Relaxed surfaces of Ga3InTe4 (P3m1)

Miller indices refer to the conventional cell with roughly a = 4.1 Å, c = 17.3 Å. A slab's termination, or an adsorbate's site, needn't be the most stable one. Unless it was free, the lattice is the bulk crystal's, which may come from another functional.

A (0001) slab (3 Ga, 1 In and 4 Te atoms), relaxed in r2SCAN+rVV10 with the first 4 atoms held:
8
Lattice="4.1218 0 0 -2.0609 3.5696 0 0 0 28.058" pbc="T T F"
In 2.061 1.19 11.017
Te 0 2.38 12.498
Te 2.061 1.19 15.989
Ga 0 2.38 17.223
Te 0 2.38 7.171
Ga 2.061 1.19 8.413
Ga 0 2.38 19.653
Te 2.061 1.19 20.887

A (11-20) slab (18 Ga, 6 In and 24 Te atoms), relaxed in r2SCAN+rVV10:
48
Lattice="7.1392 0 0 0 17.2416 0 0 0 24.6446" pbc="T T F"
Te 2.103 15.324 6.644
Te 4.891 1.668 7.121
Te 4.923 6.71 7.133
Te 2.258 10.064 7.157
In 4.272 14.025 7.542
Ga 4.295 11.402 7.787
Ga 2.902 2.981 7.893
Ga 2.91 5.429 7.908
In 1.153 14.052 8.977
Ga 1.182 11.439 9.137
Te 5.931 15.594 9.132
Ga 5.976 2.956 9.156
Ga 5.982 5.394 9.163
Te 1.167 1.612 9.268
Te 1.162 6.755 9.312
Te 5.987 10.1 9.292
Te 2.333 15.473 11.186
Te 4.792 1.744 11.281
Ga 2.388 2.942 11.301
Ga 2.389 5.387 11.309
Te 4.788 6.597 11.285
Te 2.365 10.265 11.283
Ga 4.769 11.465 11.297
In 4.782 14.082 11.283
Ga 5.958 2.942 13.343
Ga 5.959 5.387 13.335
Ga 1.199 11.465 13.347
Te 1.223 1.744 13.363
Te 1.219 6.597 13.36
Te 5.935 10.265 13.361
In 1.212 14.082 13.362
Te 5.902 15.473 13.458
Te 4.731 6.755 15.333
Te 4.736 1.612 15.376
Te 2.418 10.1 15.352
Ga 2.407 2.956 15.489
Ga 2.413 5.394 15.482
Ga 4.752 11.439 15.507
Te 2.361 15.594 15.512
In 4.722 14.052 15.667
Ga 6.48 5.429 16.737
Ga 6.471 2.981 16.752
Ga 0.725 11.402 16.858
In 0.703 14.025 17.103
Te 1.322 1.668 17.523
Te 1.353 6.71 17.511
Te 5.827 10.064 17.488
Te 5.672 15.324 18

A (10-17) slab (18 Ga, 6 In and 24 Te atoms), relaxed in r2SCAN+rVV10 with the first 20 atoms held:
48
Lattice="4.1218 0 0 2.0609 30.3585 0 0 0 26.8349" pbc="T T F"
Te 2.061 4.793 11.225
Ga 2.061 22.255 11.389
Ga 4.122 26.573 11.362
Te 2.061 13.696 11.556
Ga 4.122 4.52 12.924
In 2.061 8.937 13.039
Te 2.061 17.637 13.077
Te 2.061 26.295 13.055
Te 4.122 1.855 13.252
Ga 4.122 19.317 13.417
Ga 2.061 23.635 13.389
Te 4.122 10.758 13.583
Ga 2.061 1.582 14.951
In 4.122 5.999 15.067
Te 4.122 14.699 15.104
Te 4.122 23.357 15.082
Te 4.122 29.276 15.279
Ga 2.061 16.379 15.444
Ga 4.122 20.697 15.416
Te 2.061 7.82 15.61
Te 2.061 11.27 7.446
Te 4.122 15.448 7.696
Te 4.121 1.643 8.319
Ga 2.061 3.466 8.296
In 2.061 13.99 8.651
Ga 4.122 10.48 8.913
Te 2.061 23.449 8.974
Te 4.122 7.787 9.149
Ga 4.122 25.082 9.416
Ga 2.063 29.646 9.467
Ga 2.061 7.495 10.844
In 4.122 11.877 11.068
Te 4.122 20.56 11.057
Te 4.124 29.221 11.165
Ga 2.061 29.046 16.941
Te 2.061 20.466 17.138
In 2.063 2.908 17.221
Ga 2.061 17.856 17.364
Te 4.124 4.791 17.631
Te 2.059 26.498 17.699
Ga 4.122 14.786 17.785
Te 4.121 9.945 17.941
Ga 2.06 11.359 18.28
Te 4.122 17.205 18.932
Ga 4.12 27.799 19.143
Te 2.061 13.765 19.152
In 2.066 30.287 19.263
Te 2.065 1.807 19.853

A (01-13) slab (24 Ga, 8 In and 32 Te atoms), relaxed in r2SCAN+rVV10 with the first 18 atoms held:
64
Lattice="8.2437 0 0 -2.0609 20.2966 0 0 0 26.4693" pbc="T T F"
Ga 0 5.039 11.484
Ga 4.122 5.039 11.484
In 2.061 18.808 12.737
In 6.183 18.808 12.737
Te 2.061 4.619 13.146
Te 6.183 4.619 13.146
Ga 2.061 8.986 13.235
Ga 6.183 8.986 13.235
Te 0 10.664 13.593
Te 4.122 10.664 13.593
Te 0 14.913 13.756
Te 4.122 14.913 13.756
Te 0 1.026 13.977
Te 4.122 1.026 13.977
Ga 2.061 16.597 14.111
Ga 6.183 16.597 14.111
Ga 2.061 6.922 14.517
Ga 6.183 6.922 14.517
Te 0.002 12.829 6.831
Te 4.125 12.836 6.83
Te -0.19 6.793 7.576
Te 4.31 6.792 7.574
Te 2.06 16.578 7.746
Te 6.188 16.58 7.746
Ga 6.182 4.286 7.891
Ga 2.062 13.879 7.962
Ga 6.187 13.882 7.96
Ga 2.06 5.746 8.087
Ga 2.06 3.674 9.36
In 0.003 16.781 9.638
In 4.123 16.763 9.631
Te -0.196 2.774 10.065
Te 4.316 2.773 10.068
Ga -0.03 7.137 10.222
Ga 4.149 7.135 10.219
Te 2.06 8.796 10.567
Te 6.18 8.826 10.572
Te 2.062 13.08 10.577
Te 6.188 13.084 10.575
Te 0 19.349 10.872
Te 4.122 19.326 10.869
Ga 0.005 14.661 11.115
Ga 4.124 14.653 11.12
In 2.058 0.434 15.771
In 6.179 0.644 15.791
Te 4.124 6.479 16.138
Te -0.001 6.559 16.167
Ga 4.034 10.923 16.205
Ga 0.03 10.979 16.266
Ga 0.025 18.208 16.482
Te 2.067 12.546 16.719
Te 6.141 12.45 16.785
Te 2.152 16.711 16.838
Te 6.135 16.712 16.835
Ga 4.147 18.59 17.073
Ga 4.044 8.744 17.515
Ga 0.04 8.867 17.584
Te 6.143 2.499 17.85
Te 2.017 1.907 18.133
In 4.415 0.208 18.7
In 7.868 0.224 18.706
Te 6.152 8.679 19.134
Ga 4.804 11.269 19.142
Te 2.074 8.629 19.193
